Relaxed point defects in MgCrO4 (C2/m)

Each is one defect in a periodic cell, named by the atoms that it adds and removes. Nearby atoms may have rearranged, and its site needn't be the most stable one. Unless it was free, the lattice is the bulk crystal's, which may come from another functional.

Mg in place of one O atom (Cr16Mg17O63, charge +3, atomic moments summing to 0.9 μB), loosely relaxed in r2SCAN:
96
Lattice="-8.3074 0 -6.5374 1.6127 -9.1254 -6.5472 -1.6127 -9.1254 6.5472" pbc="T T T"
O -6.873 -10.477 -11.036
Mg -5.283 -9.216 -10.721
O -6.458 -7.375 -10.54
Cr -7.484 -11.454 -9.797
O -6.221 -12.24 -9.172
O -5.625 -9.064 -8.659
Mg -5.689 -7.001 -8.57
Cr -5.375 -9.22 -7.03
O -6.721 -6.011 -7.034
O -4.675 -13.667 -6.782
O 0.241 -9.036 -6.797
O -4.662 -4.38 -6.776
Mg -8.162 -16.519 -6.7
O -4.506 -10.516 -6.694
O -4.689 -7.783 -6.664
O -7.011 -12.369 -6.465
Mg -3.253 -12.124 -6.523
Mg -8.307 -7.406 -6.507
Mg -3.369 -6.145 -6.5
Mg -8.301 -1.649 -6.544
O -2.073 -7.785 -6.385
O -7.088 -3.317 -6.435
O -6.893 -15.059 -6.336
O -6.874 -9.246 -6.246
Cr -6.228 -4.642 -6.161
Cr -6.187 -13.658 -5.958
O -1.921 -10.409 -6.015
Cr -1.18 -9.007 -5.883
O -6.187 -4.905 -4.575
O -3.347 -12.296 -4.459
O -8.251 -7.664 -4.482
O -3.485 -5.979 -4.471
O -3.578 -15.099 -4.426
O -8.357 -10.648 -4.404
O -3.391 -3.061 -4.423
O -5.995 -13.575 -4.348
O -0.78 -8.69 -4.226
Mg -1.878 -13.745 -4.133
Mg -6.859 -9.172 -4.087
O -0.591 -5.951 -4.097
Mg -2.02 -4.533 -4.121
O -5.268 -17.061 -3.957
O -5.353 -10.593 -4.018
O -0.272 -12.451 -3.89
O -5.166 -7.965 -3.874
O -5.439 -1.453 -3.911
Cr 0.189 -7.26 -3.633
Cr -4.081 -11.308 -3.333
Cr -4.302 -16 -3.249
Cr -4.125 -6.918 -3.23
Cr -4.192 -2.208 -3.222
O -2.97 -10.264 -2.828
O -8.073 -12.618 -2.593
O -8.091 -5.806 -2.587
O -3.124 -16.752 -2.46
O -2.887 -7.661 -2.502
O -3.145 -1.2 -2.506
Mg -6.199 -13.274 -2.4
Mg -6.418 -4.59 -2.448
O -2.364 -13.845 -2.178
Mg -1.454 -9.142 -2.222
O -5.438 -15.203 -2.104
O 0.065 -10.557 -2.061
O -7.257 -9.157 -2.126
O -4.962 -6.018 -2.091
O -2.275 -4.651 -2.12
O -4.843 -3.21 -2.058
O -4.665 -12.14 -1.993
O 0.069 -7.664 -1.993
Cr -2.099 -13.741 -0.585
Cr -7.049 -9.143 -0.527
Cr -2.043 -4.515 -0.53
O -1.371 -12.344 -0.239
O -1.306 -9.095 -0.162
O -1.427 -3.058 -0.199
O -1.257 -15.048 -0.115
O -6.329 -10.515 -0.077
O -6.226 -7.826 -0.102
Mg -0.028 -10.833 0.04
Mg -4.97 -6.202 -0.022
O -1.097 -5.712 -0.001
Mg -4.869 -11.938 0.08
O -3.666 -10.332 0.072
O -3.566 -7.651 0.22
O -3.617 -13.724 0.253
O -8.604 -9.08 0.289
O -3.568 -4.615 0.298
Cr -2.859 -9.047 0.614
O -2.701 -9.141 2.217
O -2.027 -6.031 2.528
O -2.028 -12.375 2.558
Cr -0.81 -6.813 3.23
Cr -0.842 -11.569 3.283
Mg -3.083 -9.124 4.153
O -1.514 -7.771 4.418
O -1.54 -10.621 4.476

Mg in place of one O atom (Cr16Mg17O63, charge +1, atomic moments summing to 2.7 μB), loosely relaxed in r2SCAN:
96
Lattice="-8.3074 0 -6.5374 1.6127 -9.1254 -6.5472 -1.6127 -9.1254 6.5472" pbc="T T T"
O -6.868 -10.483 -11.021
Mg -5.261 -9.221 -10.691
O -6.441 -7.416 -10.65
Cr -7.487 -11.451 -9.791
O -6.224 -12.235 -9.158
O -5.64 -9.087 -8.699
Mg -5.731 -7.054 -8.575
Cr -5.399 -9.232 -7.034
O -6.747 -5.945 -7.03
O -4.68 -13.644 -6.777
O 0.292 -9.01 -6.785
O -4.659 -4.374 -6.789
O -4.502 -10.534 -6.724
O -4.781 -7.716 -6.734
Mg -8.208 -16.573 -6.61
O -7.041 -12.385 -6.475
Mg -3.215 -12.067 -6.52
Mg -8.233 -7.433 -6.528
Mg -3.415 -6.183 -6.526
O -2.114 -7.735 -6.369
O -7.08 -3.234 -6.43
O -6.894 -15.069 -6.345
O -6.934 -9.226 -6.233
O -1.861 -10.549 -6.053
Cr -6.246 -4.585 -6.146
Cr -6.198 -13.66 -5.964
Cr -1.27 -9.041 -5.922
O -6.193 -4.866 -4.551
O -8.254 -7.651 -4.466
O -3.522 -5.968 -4.469
O -3.571 -15.086 -4.449
O -3.355 -12.302 -4.442
O -8.371 -10.65 -4.406
O -3.36 -3.08 -4.423
O -6.023 -13.564 -4.35
O -0.784 -8.706 -4.207
Mg -1.891 -13.751 -4.134
Mg -6.87 -9.176 -4.117
O -0.57 -5.954 -4.052
Mg -2.005 -4.578 -4.129
O -5.347 -10.583 -4.006
O -5.239 -17.093 -3.936
O -0.268 -12.457 -3.888
O -5.197 -7.954 -3.87
O -5.417 -1.484 -3.939
Cr 0.209 -7.314 -3.703
Cr -4.078 -11.306 -3.322
Cr -9.106 -6.797 -3.288
Cr -4.276 -16.002 -3.248
Cr -4.149 -6.909 -3.231
Cr -4.169 -2.22 -3.234
O -2.965 -10.273 -2.796
O -8.079 -12.608 -2.592
O -8.071 -5.782 -2.587
O -3.079 -16.733 -2.455
O -2.913 -7.656 -2.505
Mg -6.404 -4.565 -2.46
O -3.128 -1.195 -2.534
Mg -6.209 -13.305 -2.38
Mg -1.422 -9.1 -2.266
O -2.347 -13.827 -2.169
O -5.428 -15.203 -2.129
O 0.046 -10.568 -2.057
O -7.253 -9.176 -2.14
O -4.977 -6.01 -2.079
O -2.287 -4.684 -2.13
O -4.814 -3.217 -2.062
O -4.672 -12.145 -1.989
O 0.145 -7.668 -2.024
Cr -2.098 -13.726 -0.571
Cr -7.034 -9.148 -0.538
Cr -2.039 -4.564 -0.539
O -1.387 -12.318 -0.215
O -1.322 -9.081 -0.167
O -1.383 -3.129 -0.214
O -1.237 -15.013 -0.096
O -6.284 -10.503 -0.087
O -6.227 -7.813 -0.13
Mg -0.023 -10.8 0.034
Mg -4.983 -6.189 -0.002
O -1.118 -5.787 -0.017
Mg -0.061 -1.591 0.001
Mg -4.868 -11.964 0.081
O -3.648 -10.351 0.139
O -3.588 -7.664 0.225
O -3.62 -13.733 0.253
O -8.561 -9.104 0.299
O -3.563 -4.622 0.296
Cr -2.853 -9.039 0.641
O -2.683 -9.092 2.249
O -2.045 -12.373 2.568
O -2.029 -6.024 2.553
Cr -0.855 -11.566 3.287
Mg -3.095 -9.064 4.223
O -1.546 -10.611 4.47
O -1.473 -7.746 4.451

Mg in place of one Cr atom (Cr15Mg17O64, charge -4), loosely relaxed in r2SCAN:
96
Lattice="-8.3074 0 -6.5374 1.6127 -9.1254 -6.5472 -1.6127 -9.1254 6.5472" pbc="T T T"
O -6.611 -10.612 -11.23
O -6.787 -7.725 -11.044
Mg -5.295 -9.196 -10.68
Cr -7.262 -11.181 -9.689
O -6.4 -5.884 -9.199
O -6.361 -12.395 -9.086
O -6.188 -9.787 -9.059
Mg -5.539 -9.205 -7.294
O -4.867 -7.429 -7.2
O -4.69 -13.771 -6.761
O 0.228 -9.099 -6.818
O -4.7 -4.521 -6.768
O -4.764 -10.811 -6.676
Mg -3.492 -6.3 -6.596
Mg -3.4 -12.048 -6.49
Mg -8.16 -10.742 -6.534
Mg -8.16 -7.523 -6.545
O -6.98 -12.43 -6.372
O -2.032 -10.508 -6.353
O -2.134 -7.825 -6.378
O -7.015 -5.816 -6.392
O -6.935 -3.128 -6.439
O -6.991 -15.116 -6.317
O -7.127 -9.117 -6.171
Cr -6.205 -13.754 -5.906
Cr -1.286 -9.135 -5.945
Cr -6.222 -4.488 -5.937
O -3.377 -15.148 -4.475
O -3.441 -5.984 -4.503
O -3.398 -3.151 -4.483
O -3.361 -12.285 -4.407
O -8.42 -10.622 -4.431
O -8.414 -7.617 -4.417
O -6.002 -13.708 -4.295
Mg -6.814 -9.145 -4.274
O -1.043 -9.099 -4.343
O -6.032 -4.487 -4.322
Mg -1.936 -4.597 -4.19
Mg -1.664 -13.377 -4.11
O -0.201 -12.013 -3.977
O -5.307 -10.537 -4.033
O -0.411 -5.939 -4.017
O -5.415 -16.84 -3.906
O -5.242 -7.831 -3.942
O -5.162 -1.242 -3.88
Cr -4.154 -16.017 -3.28
Cr -4.122 -6.888 -3.264
Cr 0.769 -6.815 -3.318
Cr -4.172 -11.367 -3.249
Cr -9.078 -6.708 -3.208
Cr -4.067 -2.235 -3.231
O -3.042 -16.991 -2.606
O -3.083 -10.389 -2.559
O -2.93 -7.742 -2.584
O -7.98 -12.391 -2.539
O -7.858 -5.941 -2.478
O -2.837 -1.442 -2.534
Mg -1.422 -9.185 -2.356
Mg -6.404 -13.766 -2.323
O -7.197 -9.136 -2.253
Mg -6.398 -4.485 -2.33
O -2.201 -13.51 -2.155
O -2.323 -4.681 -2.196
O -4.745 -15.011 -2.098
O 0.057 -7.7 -2.089
O -4.879 -5.978 -2.071
O -4.816 -3.162 -2.067
O -4.948 -12.256 -2.043
O -0.129 -10.631 -1.946
Cr -7.033 -9.1 -0.638
Cr -2.064 -4.646 -0.596
Cr -2.059 -13.652 -0.546
O -1.331 -15.056 -0.191
O -1.441 -9.072 -0.225
O -6.273 -7.743 -0.201
O -1.308 -6.005 -0.152
O -1.236 -3.315 -0.23
O -6.266 -10.44 -0.145
Mg -0.022 -16.612 -0.002
O -1.264 -12.374 0.025
Mg -4.975 -12.042 0.004
Mg -4.949 -6.189 0.028
Mg -0.032 -1.657 -0.041
O -8.548 -9.071 0.148
O -3.6 -13.674 0.232
O -3.656 -10.501 0.199
O -3.72 -7.787 0.157
O -3.55 -4.562 0.279
Cr -2.908 -9.117 0.6
O -2.663 -9.088 2.206
O -2.024 -12.383 2.687
O -1.841 -5.681 2.675
Cr -0.828 -11.491 3.315
Mg -3.047 -9.091 4.172
O -1.527 -10.508 4.487
O -1.583 -7.639 4.473

Mg in place of one Cr atom (Cr15Mg17O64, charge -3, atomic moments summing to 0.8 μB), loosely relaxed in r2SCAN:
96
Lattice="-8.3074 0 -6.5374 1.6127 -9.1254 -6.5472 -1.6127 -9.1254 6.5472" pbc="T T T"
O -6.612 -10.64 -11.228
O -6.779 -7.713 -11.042
Mg -5.299 -9.209 -10.698
Cr -7.259 -11.2 -9.688
O -6.369 -5.88 -9.192
O -6.334 -12.39 -9.069
O -6.187 -9.779 -9.072
Mg -5.586 -9.206 -7.322
O -4.72 -7.534 -7.096
O -4.69 -13.737 -6.77
O 0.226 -9.098 -6.82
O -4.701 -4.538 -6.788
O -4.607 -10.702 -6.675
Mg -3.421 -6.252 -6.583
Mg -3.333 -12.083 -6.506
Mg -8.246 -10.717 -6.527
Mg -8.218 -7.55 -6.524
O -6.954 -3.18 -6.454
O -6.977 -12.362 -6.364
O -2.132 -7.822 -6.36
O -7.022 -5.864 -6.411
O -7.017 -15.048 -6.34
O -2.036 -10.51 -6.336
O -7.129 -9.131 -6.178
Cr -6.227 -4.533 -5.968
Cr -6.209 -13.704 -5.932
Cr -1.279 -9.133 -5.94
O -3.384 -15.141 -4.473
O -3.435 -5.973 -4.489
O -3.399 -3.148 -4.484
O -3.367 -12.283 -4.408
O -8.446 -10.595 -4.429
O -8.419 -7.631 -4.415
O -6.03 -4.524 -4.357
O -5.988 -13.681 -4.327
Mg -6.833 -9.132 -4.269
O -1.024 -9.096 -4.339
Mg -1.927 -4.591 -4.179
Mg -1.675 -13.405 -4.105
O -0.189 -12.052 -3.954
O -5.334 -10.533 -3.994
O -0.386 -5.929 -3.998
O -5.417 -16.841 -3.913
O -5.239 -7.833 -3.935
O -5.167 -1.251 -3.876
Cr -4.166 -16.01 -3.283
Cr -4.172 -11.363 -3.257
Cr -4.119 -6.89 -3.263
Cr 0.789 -6.809 -3.307
Cr -9.087 -6.719 -3.209
Cr -4.072 -2.242 -3.235
O -3.059 -16.982 -2.605
O -3.086 -10.389 -2.57
O -2.928 -7.742 -2.582
O -7.964 -12.364 -2.548
O -7.872 -5.939 -2.486
O -2.854 -1.44 -2.534
Mg -6.395 -13.72 -2.353
Mg -1.416 -9.18 -2.364
Mg -6.389 -4.515 -2.365
O -2.208 -13.515 -2.15
O -7.212 -9.127 -2.244
O -2.319 -4.683 -2.191
O -4.763 -14.996 -2.107
O 0.082 -7.699 -2.085
O -4.882 -5.985 -2.068
O -4.812 -3.189 -2.082
O -4.925 -12.252 -2.042
O -0.122 -10.629 -1.953
Cr -7.045 -9.096 -0.631
Cr -2.066 -4.652 -0.592
Cr -2.065 -13.656 -0.543
O -1.341 -15.06 -0.188
O -1.45 -9.077 -0.231
O -6.292 -7.735 -0.192
O -1.245 -3.319 -0.22
O -6.277 -10.439 -0.144
O -1.32 -6.014 -0.144
Mg -0.022 -16.607 -0.003
O -1.272 -12.378 0.031
Mg -4.985 -12.037 0.006
Mg -4.958 -6.193 0.027
Mg -0.035 -1.666 -0.043
O -3.735 -7.794 0.146
O -3.607 -13.677 0.238
O -3.665 -10.504 0.196
O -8.561 -9.073 0.157
O -3.558 -4.57 0.28
Cr -2.924 -9.118 0.599
O -2.684 -9.081 2.203
O -2.017 -12.385 2.693
O -1.858 -5.709 2.666
Cr -0.832 -11.479 3.318
Mg -3.058 -9.087 4.175
O -1.54 -10.509 4.491
O -1.585 -7.644 4.478

Cr in place of one O atom (Cr17Mg16O63, charge +2, atomic moments summing to 1.7 μB), loosely relaxed in r2SCAN:
96
Lattice="-8.3074 0 -6.5374 1.6127 -9.1254 -6.5472 -1.6127 -9.1254 6.5472" pbc="T T T"
O -6.839 -10.436 -11
Mg -5.233 -9.117 -10.649
O -6.43 -7.259 -10.34
Cr -7.458 -11.44 -9.799
O -6.208 -12.261 -9.189
O -5.763 -9.103 -8.671
Cr -6.229 -7.281 -8.397
O -6.919 -5.871 -7.077
Cr -5.374 -9.258 -6.963
O -4.939 -7.54 -6.999
Mg -8.253 -16.569 -6.751
O -4.677 -13.716 -6.796
O -4.288 -10.427 -6.832
O 0.249 -9.018 -6.808
O -4.698 -4.432 -6.822
Mg -3.401 -6.194 -6.578
O -6.957 -12.352 -6.462
Mg -3.227 -12.11 -6.527
Mg -8.311 -10.837 -6.473
O -6.987 -15.053 -6.391
O -2.264 -7.873 -6.378
O -7.036 -3.195 -6.382
O -6.899 -9.255 -6.186
Cr -6.271 -4.59 -6.18
Cr -6.199 -13.697 -5.989
O -1.813 -10.607 -5.924
Cr -1.286 -9.082 -5.922
O -6.223 -4.924 -4.604
O -3.431 -15.11 -4.461
O -8.241 -7.668 -4.468
O -3.47 -5.961 -4.502
O -3.452 -3.057 -4.465
O -6.007 -13.653 -4.38
O -3.39 -12.34 -4.449
O -8.341 -10.645 -4.373
O -0.683 -8.634 -4.265
Mg -2.046 -4.475 -4.153
Mg -1.861 -13.722 -4.13
O -5.322 -10.559 -4.079
Mg -6.852 -9.176 -4.072
O -5.13 -7.961 -3.955
O -5.204 -17.01 -3.88
O -0.24 -12.419 -3.931
O -0.499 -5.769 -3.889
O -5.44 -1.413 -3.869
Cr 0.126 -7.207 -3.673
Cr -4.103 -11.322 -3.345
Cr -4.09 -6.928 -3.279
Cr -9.095 -6.799 -3.303
Cr -4.142 -15.986 -3.235
Cr -4.207 -2.22 -3.223
O -2.96 -10.321 -2.81
O -8.097 -12.647 -2.602
O -2.831 -7.681 -2.578
O -8.05 -5.828 -2.558
O -2.955 -16.777 -2.485
Mg -6.397 -4.61 -2.463
O -3.123 -1.265 -2.496
Mg -6.217 -13.408 -2.433
Mg -1.418 -9.179 -2.276
O -2.319 -4.618 -2.157
O -5.02 -15.05 -2.109
O -2.245 -13.768 -2.13
O -7.239 -9.105 -2.105
O -4.927 -6.059 -2.118
O -4.858 -3.25 -2.081
O -4.765 -12.124 -2.029
O 0.057 -10.591 -2.042
O 0.162 -7.66 -1.95
Cr -2.048 -4.535 -0.568
Cr -2.085 -13.749 -0.522
Cr -7.049 -9.101 -0.498
O -1.321 -9.146 -0.18
O -1.335 -3.134 -0.214
O -1.304 -12.407 -0.085
O -6.21 -7.796 -0.072
O -1.194 -5.812 -0.066
O -1.346 -15.117 -0.023
Mg -4.933 -11.96 0.035
O -6.341 -10.478 -0.047
Mg -4.934 -6.204 -0.003
Mg -0.046 -1.564 0.032
O -3.679 -10.389 0.065
Mg -0.105 -7.472 0.093
O -3.632 -13.687 0.247
O -3.561 -7.705 0.181
O -8.589 -9.014 0.33
O -3.558 -4.589 0.277
Cr -2.874 -9.102 0.604
O -2.718 -9.178 2.209
O -1.973 -5.982 2.522
O -2.084 -12.284 2.589
Cr -0.845 -11.554 3.311
Mg -3.097 -9.135 4.19
O -1.515 -7.768 4.38
O -1.495 -10.593 4.513

Cr in place of one O atom (Cr17Mg16O63, charge +4, atomic moments summing to 3.6 μB), loosely relaxed in r2SCAN:
96
Lattice="-8.3074 0 -6.5374 1.6127 -9.1254 -6.5472 -1.6127 -9.1254 6.5472" pbc="T T T"
O -6.815 -10.423 -10.968
O -6.789 -7.525 -10.977
Mg -5.285 -9.079 -10.655
Cr -7.486 -11.421 -9.783
O -6.288 -12.314 -9.186
O -5.58 -8.416 -8.591
Cr -5.305 -6.688 -7.838
O -4.508 -10.496 -7.012
Cr -5.405 -9.179 -7.01
O -6.849 -6.123 -7.041
O -4.794 -4.885 -6.958
O -4.683 -13.721 -6.793
O 0.232 -9.136 -6.772
Mg -8.215 -16.522 -6.661
Mg -3.306 -12.156 -6.597
Mg -8.294 -10.809 -6.454
O -2.045 -7.848 -6.487
O -4.596 -7.687 -6.523
Mg -8.223 -1.641 -6.505
O -7.016 -14.966 -6.419
O -6.908 -12.278 -6.393
O -7.025 -3.283 -6.374
Mg -3.154 -6.119 -6.337
O -6.903 -9.17 -6.241
O -1.997 -10.481 -6.097
Cr -6.195 -13.658 -5.967
Cr -1.22 -9.104 -5.951
Cr -6.356 -4.702 -6.042
O -3.427 -12.335 -4.523
O -8.313 -7.684 -4.46
O -6.186 -5.031 -4.476
O -3.487 -3.025 -4.502
O -3.478 -15.076 -4.44
O -6 -13.694 -4.352
O -8.324 -10.645 -4.372
O -3.378 -5.984 -4.372
O -0.913 -8.769 -4.251
O -5.228 -17.001 -4.101
Mg -1.861 -13.698 -4.147
O -5.367 -10.573 -4.118
Mg -6.871 -9.138 -4.059
O -0.648 -6.017 -4.133
Mg -2.037 -4.428 -4.088
O -0.354 -12.3 -3.907
O -5.139 -7.955 -3.854
O -5.464 -1.343 -3.777
Cr 0.053 -7.374 -3.716
Cr -4.14 -11.336 -3.402
Cr -4.216 -16.041 -3.329
Cr -4.086 -6.943 -3.173
Cr -4.225 -2.214 -3.224
O -2.992 -10.334 -2.91
O -3.064 -16.869 -2.574
O -8.103 -12.649 -2.589
Mg -6.237 -13.285 -2.451
O -8.033 -5.916 -2.504
O -3.109 -1.314 -2.47
O -2.881 -7.732 -2.427
Mg -6.43 -4.647 -2.428
O -2.379 -13.74 -2.184
Mg -1.531 -9.265 -2.202
O -5.284 -15.248 -2.133
O -7.264 -9.111 -2.111
O 0.031 -7.616 -2.118
O -2.224 -4.574 -2.109
O -4.869 -3.279 -2.115
O -4.748 -12.123 -2.033
O 0.13 -10.49 -2.021
O -4.913 -6.045 -2.045
Cr -2.095 -13.688 -0.594
Cr -7.033 -9.158 -0.516
Cr -2.008 -4.482 -0.512
O -1.366 -15.067 -0.156
O -1.276 -12.352 -0.223
O -1.287 -9.104 -0.182
O -6.391 -10.592 -0.12
O -3.718 -10.2 -0.08
O -6.12 -7.901 -0.086
O -1.362 -3.05 -0.138
Mg -4.823 -11.858 0.027
Mg -4.935 -6.212 0.005
O -1.081 -5.706 0.002
Mg -0.062 -7.444 0.058
O -3.616 -13.599 0.267
O -8.578 -9.048 0.301
O -3.544 -4.579 0.282
O -3.459 -7.567 0.354
Cr -2.844 -9.032 0.606
O -2.697 -9.307 2.186
O -2.027 -12.357 2.532
O -1.967 -5.932 2.6
Cr -0.839 -11.573 3.289
Cr -0.819 -6.825 3.283
Mg -3.069 -9.193 4.126
O -1.583 -7.786 4.433
O -1.523 -10.637 4.494

Cr in place of one O atom (Cr17Mg16O63, charge +6, atomic moments summing to 1.8 μB), loosely relaxed in r2SCAN:
96
Lattice="-8.3074 0 -6.5374 1.6127 -9.1254 -6.5472 -1.6127 -9.1254 6.5472" pbc="T T T"
O -6.8 -10.424 -11.005
O -6.82 -7.548 -10.927
Mg -5.271 -9.08 -10.701
Cr -7.436 -11.432 -9.807
O -6.2 -12.273 -9.201
O -5.529 -8.508 -8.579
Cr -5.281 -6.702 -7.752
O -6.919 -6.36 -7.3
O -4.526 -10.51 -7.001
Cr -5.372 -9.18 -7.038
O -5.104 -4.95 -6.964
O 0.205 -9.05 -6.798
Mg -8.21 -16.473 -6.669
O -4.608 -13.718 -6.744
Mg -3.222 -12.191 -6.563
Mg -8.318 -10.905 -6.475
O -2.121 -7.822 -6.496
Mg -8.205 -1.475 -6.543
O -6.897 -15.035 -6.38
O -6.92 -12.36 -6.405
O -4.683 -7.674 -6.4
O -7.066 -3.236 -6.365
O -6.825 -9.317 -6.31
O -2.016 -10.46 -6.152
Mg -3.169 -6.088 -6.243
Cr -6.801 -4.792 -6.197
Cr -1.258 -9.071 -5.992
Cr -6.141 -13.689 -5.934
O -6.497 -5.098 -4.678
O -3.45 -15.084 -4.457
O -3.362 -12.366 -4.505
O -8.277 -7.723 -4.519
O -3.466 -3 -4.476
O -8.301 -10.672 -4.387
O -5.969 -13.686 -4.314
O -0.954 -8.792 -4.295
O -3.438 -5.932 -4.309
O -5.278 -16.916 -4.097
Mg -1.82 -13.721 -4.074
O -5.366 -10.631 -4.141
O -0.686 -6.033 -4.133
Mg -6.861 -9.185 -4.024
Mg -2.04 -4.421 -4.029
O -0.269 -12.368 -3.919
O -5.156 -7.967 -3.855
Cr 0.001 -7.398 -3.716
O -5.438 -1.31 -3.737
Cr -4.153 -11.395 -3.395
Cr -4.239 -15.99 -3.332
Cr -9.087 -6.845 -3.301
Cr -4.2 -2.192 -3.199
Cr -4.113 -6.963 -3.146
O -3.049 -10.366 -2.87
O -3.133 -16.867 -2.58
O -8.223 -12.67 -2.574
O -8.005 -5.904 -2.573
O -3.074 -1.302 -2.451
Mg -6.35 -13.252 -2.434
O -2.903 -7.757 -2.424
Mg -6.421 -4.629 -2.354
O -2.467 -13.899 -2.17
Mg -1.541 -9.337 -2.226
O -5.373 -15.253 -2.071
O 0.156 -10.521 -2.051
O -7.238 -9.03 -2.092
O -0.105 -7.68 -2.125
O -4.811 -3.286 -2.086
O -4.782 -12.171 -2.023
O -4.944 -6.062 -2.02
O -1.949 -4.693 -1.971
Cr -2.152 -13.698 -0.595
Cr -7.004 -9.167 -0.506
O -1.387 -12.302 -0.355
Cr -1.785 -4.377 -0.407
O -6.464 -10.663 -0.172
O -1.269 -9.177 -0.189
O -1.402 -2.846 -0.232
O -1.329 -14.992 -0.082
O -3.794 -10.069 -0.106
Mg -4.786 -11.781 0.048
O -6.003 -8.005 -0.013
Mg -0.206 -7.437 0.025
Mg -4.902 -6.269 0.013
O -0.429 -5.27 0.236
O -3.665 -13.59 0.288
O -8.552 -8.991 0.299
O -3.275 -7.458 0.328
O -3.304 -4.602 0.316
Cr -2.821 -8.99 0.587
O -2.704 -9.274 2.165
O -2.096 -12.28 2.507
O -1.934 -5.976 2.53
Cr -0.881 -11.545 3.269
Mg -3.069 -9.146 4.104
O -1.556 -7.757 4.413
O -1.514 -10.57 4.47

Cr in place of one O atom (Cr17Mg16O63, charge +3, atomic moments summing to 4.5 μB), loosely relaxed in r2SCAN:
96
Lattice="-8.3074 0 -6.5374 1.6127 -9.1254 -6.5472 -1.6127 -9.1254 6.5472" pbc="T T T"
O -6.873 -10.426 -11.018
Mg -5.246 -9.176 -10.701
O -6.269 -7.243 -10.34
Cr -7.479 -11.44 -9.807
O -6.22 -12.246 -9.202
O -5.57 -9.033 -8.668
Cr -5.948 -7.142 -8.422
O -6.772 -5.874 -7.07
Cr -5.372 -9.279 -6.973
Mg -8.182 -16.524 -6.788
O -4.673 -13.683 -6.801
O 0.215 -8.991 -6.79
O -4.93 -7.63 -6.813
O -4.654 -4.377 -6.776
O -4.297 -10.438 -6.729
O -6.994 -12.363 -6.508
Mg -3.216 -12.129 -6.533
Mg -3.422 -6.187 -6.532
O -7.033 -3.199 -6.39
O -6.934 -15.054 -6.347
O -2.213 -7.891 -6.3
O -6.879 -9.339 -6.211
Cr -6.22 -4.559 -6.148
Cr -6.195 -13.661 -5.985
O -1.814 -10.47 -5.881
Cr -1.172 -9.011 -5.815
O -6.198 -4.885 -4.57
O -3.361 -12.326 -4.473
O -8.214 -7.663 -4.483
O -3.486 -5.987 -4.483
O -3.403 -3.052 -4.455
O -3.584 -15.084 -4.394
O -6.008 -13.553 -4.38
O -8.383 -10.636 -4.387
O -0.701 -8.628 -4.185
Mg -1.875 -13.744 -4.132
Mg -6.857 -9.2 -4.073
Mg -2.029 -4.525 -4.142
O -5.145 -17.149 -4.013
O -5.383 -10.637 -4.048
O -0.481 -5.826 -3.975
O -0.273 -12.418 -3.92
O -5.094 -8.027 -3.892
O -5.479 -1.501 -3.919
Cr 0.277 -7.178 -3.596
Cr -4.124 -11.362 -3.349
Cr -4.317 -16.028 -3.245
Cr -4.082 -6.95 -3.242
Cr -4.21 -2.224 -3.241
O -3.028 -10.308 -2.819
O -8.149 -12.613 -2.588
O -8.074 -5.828 -2.566
O -2.797 -7.653 -2.531
Mg -6.401 -4.602 -2.455
O -3.184 -1.193 -2.525
O -3.125 -16.714 -2.401
Mg -6.295 -13.367 -2.43
Mg -1.475 -9.213 -2.27
O -2.309 -13.809 -2.163
O -5.54 -15.293 -2.149
O 0.057 -10.569 -2.054
O -7.266 -9.11 -2.12
O -4.94 -6.066 -2.109
O -2.311 -4.605 -2.143
O -4.833 -3.243 -2.072
O -4.728 -12.212 -2.03
O 0.465 -7.663 -1.891
Cr -2.097 -13.769 -0.56
Cr -2.039 -4.534 -0.556
Cr -7.056 -9.114 -0.521
O -1.308 -9.084 -0.205
O -1.374 -3.108 -0.191
O -1.304 -15.113 -0.097
O -1.348 -12.401 -0.148
O -6.334 -10.489 -0.083
O -6.224 -7.804 -0.096
O -1.124 -5.782 -0.09
Mg -4.878 -11.938 0.038
O -3.665 -10.332 0.015
Mg -4.971 -6.195 -0.007
Mg -0.019 -1.602 0.003
Mg -0.039 -10.847 0.056
Mg -0.022 -7.437 0.062
O -3.635 -13.75 0.234
O -3.574 -7.653 0.206
O -8.614 -9.036 0.298
O -3.554 -4.622 0.293
Cr -2.866 -9.05 0.582
O -2.719 -9.161 2.184
O -1.973 -5.994 2.483
O -2.104 -12.299 2.559
Cr -0.792 -6.807 3.21
Cr -0.896 -11.539 3.296
Mg -3.146 -9.1 4.134
O -1.548 -7.774 4.352
O -1.578 -10.579 4.491
